Relaxed surfaces of SbAsAl2 (I-42d)

Miller indices refer to the conventional cell with roughly a = 5.9 Å, c = 11.8 Å. A slab's termination, or an adsorbate's site, needn't be the most stable one. Unless it was free, the lattice is the bulk crystal's, which may come from another functional.

A (110) slab with O added as an adsorbate (12 Al, 6 As, 1 O and 6 Sb atoms), relaxed in r2SCAN with the first 12 atoms held:
25
Lattice="7.2452 0 0 -2.3908 6.8394 0 0 0 24.9827" pbc="T T F"
Sb 1.333 6.792 5.685
As -1.172 3.382 5.839
Al -0.928 5.698 6.463
Al 3.943 2.451 6.561
Al -0.02 2.708 7.91
As 2.336 3.483 8.084
Al 2.258 5.98 8.071
Sb 7.141 0.071 8.171
As 3.545 0.049 10.126
Al 3.488 2.534 10.097
Sb 5.99 3.471 10.171
Al -1.201 6.13 10.37
Al 2.414 6.117 12.126
Sb 2.378 3.452 12.318
As 7.152 0.077 12.351
Al -0.124 2.55 12.369
As 5.92 3.522 14.32
Sb 3.528 0.002 14.355
Al -1.414 5.988 14.4
Al 3.608 2.638 14.57
Al 0.184 2.717 16.025
Al 2.639 5.453 16.02
As 2.434 3.172 16.669
O 6.671 1.469 16.867
Sb 4.9 6.414 16.933

A (110) slab with O added as an adsorbate (12 Al, 6 As, 1 O and 6 Sb atoms, net moment 1.2 μB), relaxed in r2SCAN with the first 12 atoms held:
25
Lattice="7.2452 0 0 -2.3908 6.8394 0 0 0 24.9827" pbc="T T F"
Sb 1.333 6.792 5.685
As -1.172 3.382 5.839
Al -0.928 5.698 6.463
Al 3.943 2.451 6.561
Al -0.02 2.708 7.91
As 2.336 3.483 8.084
Al 2.258 5.98 8.071
Sb 7.141 0.071 8.171
As 3.545 0.049 10.126
Al 3.488 2.534 10.097
Sb 5.99 3.471 10.171
Al -1.201 6.13 10.37
Al 2.346 6.176 12.209
As 7.143 0.066 12.321
Al -0.075 2.512 12.34
Sb 2.385 3.456 12.3
Sb 3.371 0.199 14.407
As -1.037 3.419 14.414
Al -1.837 5.889 14.509
Al 3.692 3.193 14.69
O 3.824 5.018 14.661
Al 2.673 5.588 15.902
Al 0.53 2.615 16.047
Sb 7.071 0.277 16.901
As 2.554 3.385 16.941

A (110) slab with O added as an adsorbate (12 Al, 6 As, 1 O and 6 Sb atoms), relaxed in r2SCAN with the first 12 atoms held:
25
Lattice="7.2452 0 0 -2.3908 6.8394 0 0 0 24.9827" pbc="T T F"
Sb 1.333 6.792 5.685
As -1.172 3.382 5.839
Al -0.928 5.698 6.463
Al 3.943 2.451 6.561
Al -0.02 2.708 7.91
As 2.336 3.483 8.084
Al 2.258 5.98 8.071
Sb 7.141 0.071 8.171
As 3.545 0.049 10.126
Al 3.488 2.534 10.097
Sb 5.99 3.471 10.171
Al -1.201 6.13 10.37
Al 2.417 6.054 12.085
As 7.09 0.111 12.259
Al -0.115 2.58 12.387
Sb 2.472 3.364 12.477
Sb 3.308 0.055 14.134
As -1.233 3.64 14.35
Al -1.683 6.125 14.396
Al 3.869 2.53 14.885
O 1.419 5.41 15.552
Al 0.817 3.705 15.655
Al 3.012 5.311 16.405
Sb 7.029 0.381 16.573
As 2.695 2.96 16.974

A (110) slab with O added as an adsorbate (12 Al, 6 As, 1 O and 6 Sb atoms), relaxed in r2SCAN with the first 12 atoms held:
25
Lattice="7.2452 0 0 -2.3908 6.8394 0 0 0 24.9827" pbc="T T F"
Sb 1.333 6.792 5.685
As -1.172 3.382 5.839
Al -0.928 5.698 6.463
Al 3.943 2.451 6.561
Al -0.02 2.708 7.91
As 2.336 3.483 8.084
Al 2.258 5.98 8.071
Sb 7.141 0.071 8.171
As 3.545 0.049 10.126
Al 3.488 2.534 10.097
Sb 5.99 3.471 10.171
Al -1.201 6.13 10.37
Al 2.424 6.117 12.128
As 7.166 0.07 12.341
Al -0.107 2.526 12.336
Sb 2.381 3.446 12.343
As 5.832 3.552 14.186
Al -1.372 6.024 14.389
Sb 1.197 6.798 14.391
Al 3.593 2.616 14.621
O -0.51 3.305 15.706
Al 2.805 5.602 16.152
Al 0.682 2.281 16.337
As 2.825 3.279 16.838
Sb -2.108 6.57 16.895

A (110) slab with O added as an adsorbate (12 Al, 6 As, 1 O and 6 Sb atoms), relaxed in r2SCAN with the first 12 atoms held:
25
Lattice="7.2452 0 0 -2.3908 6.8394 0 0 0 24.9827" pbc="T T F"
Sb 1.333 6.792 5.685
As -1.172 3.382 5.839
Al -0.928 5.698 6.463
Al 3.943 2.451 6.561
Al -0.02 2.708 7.91
As 2.336 3.483 8.084
Al 2.258 5.98 8.071
Sb 7.141 0.071 8.171
As 3.545 0.049 10.126
Al 3.488 2.534 10.097
Sb 5.99 3.471 10.171
Al -1.201 6.13 10.37
Al 2.616 6.019 11.844
As 4.866 6.745 12.372
Al -0.184 2.395 12.452
Sb 2.389 3.183 12.674
Sb 1.353 5.683 13.988
Al -1.315 5.583 14.377
As 5.963 3.106 14.622
Al 4.045 2.245 15.993
Al 0.706 2.384 16.002
Al 2.803 6.02 16.237
O 4.237 0.619 16.429
Sb -1.848 6.654 16.701
As 2.454 3.656 17.118

A (110) slab (12 Al, 6 As and 6 Sb atoms), relaxed in r2SCAN with the first 12 atoms held:
24
Lattice="7.2452 0 0 -2.3908 6.8394 0 0 0 24.9827" pbc="T T F"
Sb 1.333 6.792 5.685
As -1.172 3.382 5.839
Al -0.928 5.698 6.463
Al 3.943 2.451 6.561
Al -0.02 2.708 7.91
As 2.336 3.483 8.084
Al 2.258 5.98 8.071
Sb 7.141 0.071 8.171
As 3.545 0.049 10.126
Al 3.488 2.534 10.097
Sb 5.99 3.471 10.171
Al -1.201 6.13 10.37
Al 2.422 6.131 12.114
Sb 2.368 3.472 12.311
As 7.169 0.051 12.357
Al -0.134 2.537 12.386
Sb 3.519 0.072 14.313
As 5.958 3.486 14.399
Al -1.366 5.982 14.413
Al 3.603 2.709 14.574
Al 0.322 2.456 15.925
Al 2.695 5.699 16.021
As 2.453 3.383 16.646
Sb -2.29 6.796 16.801

A (110) slab with S added as an adsorbate (12 Al, 6 As, 1 S and 6 Sb atoms), relaxed in r2SCAN with the first 12 atoms held:
25
Lattice="7.2452 0 0 -2.3908 6.8394 0 0 0 24.9827" pbc="T T F"
Sb 1.333 6.792 5.685
As -1.172 3.382 5.839
Al -0.928 5.698 6.463
Al 3.943 2.451 6.561
Al -0.02 2.708 7.91
As 2.336 3.483 8.084
Al 2.258 5.98 8.071
Sb 7.141 0.071 8.171
As 3.545 0.049 10.126
Al 3.488 2.534 10.097
Sb 5.99 3.471 10.171
Al -1.201 6.13 10.37
Al 2.404 6.127 12.139
As 7.141 0.096 12.301
Sb 2.368 3.461 12.325
Al -0.132 2.565 12.395
Al -1.399 5.979 14.275
Sb 3.569 0.012 14.404
As 5.897 3.477 14.354
Al 3.524 2.685 14.622
Al 2.766 5.565 16.148
Al 0.102 3.853 16.271
Sb 0.145 0.007 16.667
As 2.397 3.291 16.738
S -0.821 5.147 17.797

A (110) slab with S added as an adsorbate (12 Al, 6 As, 1 S and 6 Sb atoms), relaxed in r2SCAN with the first 12 atoms held:
25
Lattice="7.2452 0 0 -2.3908 6.8394 0 0 0 24.9827" pbc="T T F"
Sb 1.333 6.792 5.685
As -1.172 3.382 5.839
Al -0.928 5.698 6.463
Al 3.943 2.451 6.561
Al -0.02 2.708 7.91
As 2.336 3.483 8.084
Al 2.258 5.98 8.071
Sb 7.141 0.071 8.171
As 3.545 0.049 10.126
Al 3.488 2.534 10.097
Sb 5.99 3.471 10.171
Al -1.201 6.13 10.37
Al 2.419 6.138 12.12
Sb 2.345 3.474 12.299
As 7.161 0.061 12.357
Al -0.133 2.531 12.374
As 5.97 3.551 14.329
Sb 1.146 6.82 14.338
Al 3.702 2.617 14.42
Al -1.426 6.063 14.46
Al -0.07 2.648 16.247
Al 2.567 5.734 16.307
S 3.297 3.476 16.506
Sb 0.06 0.06 16.855
As 1.346 4.077 17.682

A (110) slab with S added as an adsorbate (12 Al, 6 As, 1 S and 6 Sb atoms), relaxed in r2SCAN with the first 12 atoms held:
25
Lattice="7.2452 0 0 -2.3908 6.8394 0 0 0 24.9827" pbc="T T F"
Sb 1.333 6.792 5.685
As -1.172 3.382 5.839
Al -0.928 5.698 6.463
Al 3.943 2.451 6.561
Al -0.02 2.708 7.91
As 2.336 3.483 8.084
Al 2.258 5.98 8.071
Sb 7.141 0.071 8.171
As 3.545 0.049 10.126
Al 3.488 2.534 10.097
Sb 5.99 3.471 10.171
Al -1.201 6.13 10.37
Al 2.436 6.155 12.116
Sb 2.335 3.514 12.239
As 7.178 0.052 12.384
Al -0.142 2.546 12.406
Sb 3.475 0.012 14.289
Al 3.606 2.693 14.394
As 6.009 3.447 14.464
Al -1.452 5.975 14.498
Al 0.429 2.373 16.001
Al 4.821 0.548 16.451
As 2.557 3.505 16.461
Sb -2.322 6.789 16.93
S 3.714 1.971 17.743

A (110) slab (12 Al, 6 As and 6 Sb atoms), relaxed in r2SCAN with the first 12 atoms held:
24
Lattice="7.2452 0 0 -2.3908 6.8394 0 0 0 24.9827" pbc="T T F"
Sb 1.333 6.792 5.685
As -1.172 3.382 5.839
Al -0.928 5.698 6.463
Al 3.943 2.451 6.561
Al -0.02 2.708 7.91
As 2.336 3.483 8.084
Al 2.258 5.98 8.071
Sb 7.141 0.071 8.171
As 3.545 0.049 10.126
Al 3.488 2.534 10.097
Sb 5.99 3.471 10.171
Al -1.201 6.13 10.37
Al 2.422 6.135 12.154
As 7.172 0.096 12.309
Sb 2.317 3.463 12.312
Al -0.174 2.55 12.388
As 5.8 3.478 14.278
Al -1.349 5.999 14.28
Sb 3.7 0.025 14.488
Al 3.405 2.714 14.635
Al -0.106 4.27 16.136
Al 3.024 5.514 16.191
As 2.114 3.378 16.719
Sb -1.814 6.38 16.871
